Relaxed surfaces of SnGeO4 (I41md)

Miller indices refer to the conventional cell with roughly a = 6.5 Å, c = 6.0 Å. A slab's termination, or an adsorbate's site, needn't be the most stable one. Unless it was free, the lattice is the bulk crystal's, which may come from another functional.

A (100) slab (6 Ge, 24 O and 6 Sn atoms), relaxed in r2SCAN:
36
Lattice="6.0736 0 0 0 6.5062 0 0 0 23.3161" pbc="T T F"
O 4.493 0 7.085
O 1.697 0 7.218
Ge 3.147 0 8.236
O 5.966 2.073 8.195
O 5.966 4.433 8.195
Sn 0.014 0 8.284
O 3.17 2.038 8.324
O 3.17 4.468 8.324
Sn 1.535 3.253 8.427
Ge 4.574 3.253 8.583
O 4.45 0 9.62
O 1.509 0 9.763
O 1.383 3.253 10.404
O 4.643 3.253 10.402
Ge 1.471 0 11.658
Sn 4.514 0 11.658
O 0.021 1.326 11.658
O 2.914 1.265 11.658
Ge 0.008 3.253 11.658
Sn 2.991 3.253 11.658
O 0.021 5.18 11.658
O 2.914 5.241 11.658
O 1.383 3.253 12.912
O 4.643 3.253 12.915
O 1.509 0 13.553
O 4.45 0 13.696
Ge 4.574 3.253 14.733
Sn 1.535 3.253 14.889
Sn 0.014 0 15.032
O 3.17 2.038 14.992
O 3.17 4.468 14.992
Ge 3.147 0 15.08
O 5.966 2.073 15.122
O 5.966 4.433 15.122
O 1.697 0 16.098
O 4.493 0 16.231

A (100) slab with H added as an adsorbate (6 Ge, 1 H, 24 O and 6 Sn atoms, net moment 0.8 μB), relaxed in r2SCAN with the first 22 atoms held:
37
Lattice="6.0736 0 0 0 6.5062 0 0 0 23.3161" pbc="T T F"
O 4.493 0 5.835
O 1.697 0 5.968
O 5.966 2.073 6.945
O 5.966 4.433 6.945
Sn 0.014 0 7.034
Ge 3.147 0 6.986
O 3.17 2.038 7.074
O 3.17 4.468 7.074
Sn 1.535 3.253 7.177
Ge 4.574 3.253 7.333
O 4.45 0 8.37
O 1.509 0 8.513
O 1.383 3.253 9.154
O 4.643 3.253 9.152
Ge 1.471 0 10.408
Sn 4.514 0 10.408
O 0.021 1.326 10.408
O 2.914 1.265 10.408
Ge 0.008 3.253 10.408
Sn 2.991 3.253 10.408
O 0.021 5.18 10.408
O 2.914 5.241 10.408
O 4.637 3.26 11.622
O 1.368 3.258 11.715
O 1.531 6.496 12.31
O 4.438 6.486 12.458
Ge 4.511 3.235 13.418
Ge 2.982 0.016 13.625
O 3.152 1.972 13.615
O 3.167 4.497 13.688
Sn 6.049 6.49 13.735
O 5.833 2.018 13.827
Sn 1.481 3.239 13.832
O 5.828 4.454 13.883
O 1.643 6.489 14.823
O 4.355 0.05 15.016
H 4.227 5.793 15.59

A (100) slab (6 Ge, 24 O and 6 Sn atoms), relaxed in HSE06+D4 with the first 22 atoms held:
36
Lattice="6.0736 0 0 0 6.5062 0 0 0 23.3161" pbc="T T F"
O 4.493 0 5.835
O 1.697 0 5.968
O 5.966 2.073 6.945
O 5.966 4.433 6.945
Sn 0.014 0 7.034
Ge 3.147 0 6.986
O 3.17 2.038 7.074
O 3.17 4.468 7.074
Sn 1.535 3.253 7.177
Ge 4.574 3.253 7.333
O 4.45 0 8.37
O 1.509 0 8.513
O 1.383 3.253 9.154
O 4.643 3.253 9.152
Ge 1.471 0 10.408
Sn 4.514 0 10.408
O 0.021 1.326 10.408
O 2.914 1.265 10.408
Ge 0.008 3.253 10.408
Sn 2.991 3.253 10.408
O 0.021 5.18 10.408
O 2.914 5.241 10.408
O 1.385 3.253 11.647
O 4.642 3.253 11.65
O 1.509 0 12.288
O 4.448 0 12.43
Ge 4.576 3.253 13.46
Sn 1.537 3.253 13.61
O 3.168 2.045 13.714
O 3.168 4.461 13.714
Sn 0.014 0 13.754
Ge 3.146 0 13.802
O 5.971 2.077 13.836
O 5.971 4.429 13.836
O 1.697 0 14.809
O 4.497 0 14.942

A (100) slab with H added as an adsorbate (6 Ge, 1 H, 24 O and 6 Sn atoms, net moment 1 μB), relaxed in HSE06+D4 with the first 22 atoms held:
37
Lattice="6.0736 0 0 0 6.5062 0 0 0 23.3161" pbc="T T F"
O 4.493 0 5.835
O 1.697 0 5.968
O 5.966 2.073 6.945
O 5.966 4.433 6.945
Sn 0.014 0 7.034
Ge 3.147 0 6.986
O 3.17 2.038 7.074
O 3.17 4.468 7.074
Sn 1.535 3.253 7.177
Ge 4.574 3.253 7.333
O 4.45 0 8.37
O 1.509 0 8.513
O 1.383 3.253 9.154
O 4.643 3.253 9.152
Ge 1.471 0 10.408
Sn 4.514 0 10.408
O 0.021 1.326 10.408
O 2.914 1.265 10.408
Ge 0.008 3.253 10.408
Sn 2.991 3.253 10.408
O 0.021 5.18 10.408
O 2.914 5.241 10.408
O 4.636 3.26 11.597
O 1.369 3.258 11.699
O 1.532 6.497 12.288
O 4.439 6.487 12.436
Ge 4.511 3.235 13.387
Ge 2.984 0.018 13.591
O 3.158 1.973 13.571
O 3.174 4.496 13.641
Sn 6.049 6.491 13.7
O 5.831 2.018 13.776
Sn 1.484 3.239 13.823
O 5.826 4.456 13.829
O 1.642 6.489 14.776
O 4.357 0.045 14.972
H 4.23 5.794 15.55
